Relaxed structures: Fm-3m Pd(111) on P-3m1 CaMg2N2(0001)

7 cells of Pd(111) on 4 of CaMg2N2(0001), with [12-3] along [11-20]; the film is strained by −3.4% and −3.4% in the plane and +3.5% along its normal. The learned potential PET-MAD placed the film on the substrate, for up to three pairs of terminations. DFT then relaxed up to 6 Å on each side of the interface, with the rest of the substrate held and the rest of the film rigid, and the same atoms of each slab alone.

The interface (Ca12Mg24N24Pd42), relaxed in r2SCAN+rVV10:
102
Lattice="7.0463 0 0 -3.5231 6.1023 0 0 0 44.8" pbc="T T F"
Mg 1.762 1.019 7.144
Mg 5.285 1.019 7.144
Mg 0 4.07 7.144
Mg 3.523 4.07 7.144
N 0.001 2.035 7.735
N 3.524 2.035 7.735
N -1.761 5.086 7.735
N 1.762 5.086 7.735
Ca 0.007 0.004 9.337
Ca 3.53 0.004 9.337
Ca -1.755 3.055 9.337
Ca 1.768 3.055 9.337
N 1.763 1.017 10.963
N 5.286 1.017 10.963
N 0.001 4.068 10.963
N 3.524 4.068 10.963
Mg 0.001 2.034 11.508
Mg 3.524 2.034 11.508
Mg -1.761 5.085 11.508
Mg 1.762 5.085 11.508
Mg 1.762 1.017 13.197
Mg 5.285 1.017 13.197
Mg 0 4.068 13.197
Mg 3.523 4.068 13.197
N 0 2.034 13.755
N 3.523 2.034 13.755
N -1.762 5.085 13.755
N 1.762 5.085 13.755
Ca 0 0 15.372
Ca 3.523 0 15.372
Ca -1.762 3.051 15.372
Ca 1.762 3.051 15.372
N 1.762 1.017 16.989
N 5.285 1.017 16.989
N 0 4.068 16.989
N 3.523 4.068 16.989
Mg 0 2.034 17.547
Mg 3.523 2.034 17.547
Mg -1.762 5.085 17.547
Mg 1.762 5.085 17.547
Mg 1.762 1.012 19.248
Mg 5.285 1.017 19.242
Mg -0.004 4.069 19.247
Mg 3.527 4.071 19.248
N -0.007 2.029 19.794
N 3.531 2.03 19.795
N -1.761 5.085 19.803
N 1.761 5.093 19.795
Ca 1.763 3.049 21.37
Ca -1.764 3.086 21.436
Ca -3.49 6.086 21.439
Ca -0.029 6.079 21.436
N 1.76 1.017 22.855
N 0.005 4.069 22.856
N 3.526 4.061 22.855
N 5.288 1.013 23.311
Mg 0.1 2.112 23.675
Mg 3.408 2.075 23.676
Mg 1.784 4.957 23.675
Mg -1.759 5.083 23.689
Pd 5.292 1.006 25.459
Pd 2.788 0.15 26.034
Pd -1.238 3.602 26.029
Pd 3.764 5.364 26.031
Pd 0.775 1.862 26.174
Pd 3.288 2.763 26.179
Pd 1.252 4.491 26.177
Pd -0.269 0.697 28.368
Pd 4.814 2.445 28.369
Pd -1.754 5.072 28.368
Pd 0.761 5.974 28.37
Pd 2.266 1.582 28.462
Pd 0.256 3.335 28.459
Pd 2.78 4.199 28.462
Pd 1.261 0.421 30.732
Pd 3.788 1.3 30.728
Pd -0.748 2.165 30.727
Pd 4.293 3.912 30.732
Pd -0.245 4.792 30.732
Pd 2.268 5.661 30.728
Pd 1.769 3.042 30.767
Pd 2.785 0.14 33.058
Pd 5.302 1.012 33.058
Pd 0.772 1.883 33.058
Pd 3.289 2.755 33.058
Pd -1.241 3.627 33.058
Pd 1.275 4.499 33.058
Pd 3.792 5.37 33.058
Pd -0.234 0.717 35.365
Pd 2.283 1.589 35.365
Pd 4.799 2.46 35.365
Pd 0.27 3.332 35.365
Pd 2.786 4.204 35.365
Pd -1.744 5.076 35.365
Pd 0.773 5.947 35.365
Pd 1.277 0.429 37.698
Pd 3.793 1.3 37.698
Pd -0.736 2.172 37.698
Pd 1.78 3.044 37.698
Pd 4.297 3.916 37.698
Pd -0.233 4.787 37.698
Pd 2.284 5.659 37.698

The strained slab of Fm-3m Pd(111) alone (Pd42), relaxed in r2SCAN+rVV10:
42
Lattice="7.0463 0 0 -3.5231 6.1023 0 0 0 25.6" pbc="T T F"
Pd 2.775 0.119 6.984
Pd 5.291 0.991 6.985
Pd 0.762 1.863 6.985
Pd 3.278 2.735 6.985
Pd -1.251 3.607 6.985
Pd 1.265 4.478 6.985
Pd 3.781 5.35 6.985
Pd -0.248 0.703 9.312
Pd 2.268 1.574 9.313
Pd 4.785 2.446 9.312
Pd 0.255 3.318 9.313
Pd 2.772 4.19 9.313
Pd -1.758 5.061 9.313
Pd 0.758 5.933 9.312
Pd 1.264 0.416 11.632
Pd 3.781 1.288 11.632
Pd -0.749 2.159 11.632
Pd 1.768 3.031 11.633
Pd 4.284 3.903 11.632
Pd -0.246 4.775 11.632
Pd 2.271 5.646 11.632
Pd 2.783 0.129 13.95
Pd 5.3 1 13.95
Pd 0.77 1.872 13.95
Pd 3.286 2.744 13.95
Pd -1.243 3.616 13.95
Pd 1.273 4.487 13.95
Pd 3.79 5.359 13.95
Pd -0.236 0.706 16.257
Pd 2.28 1.577 16.257
Pd 4.797 2.449 16.257
Pd 0.267 3.321 16.257
Pd 2.784 4.193 16.257
Pd -1.746 5.064 16.257
Pd 0.771 5.936 16.257
Pd 1.275 0.417 18.591
Pd 3.791 1.289 18.591
Pd -0.739 2.161 18.591
Pd 1.778 3.033 18.591
Pd 4.295 3.904 18.591
Pd -0.235 4.776 18.591
Pd 2.281 5.648 18.591
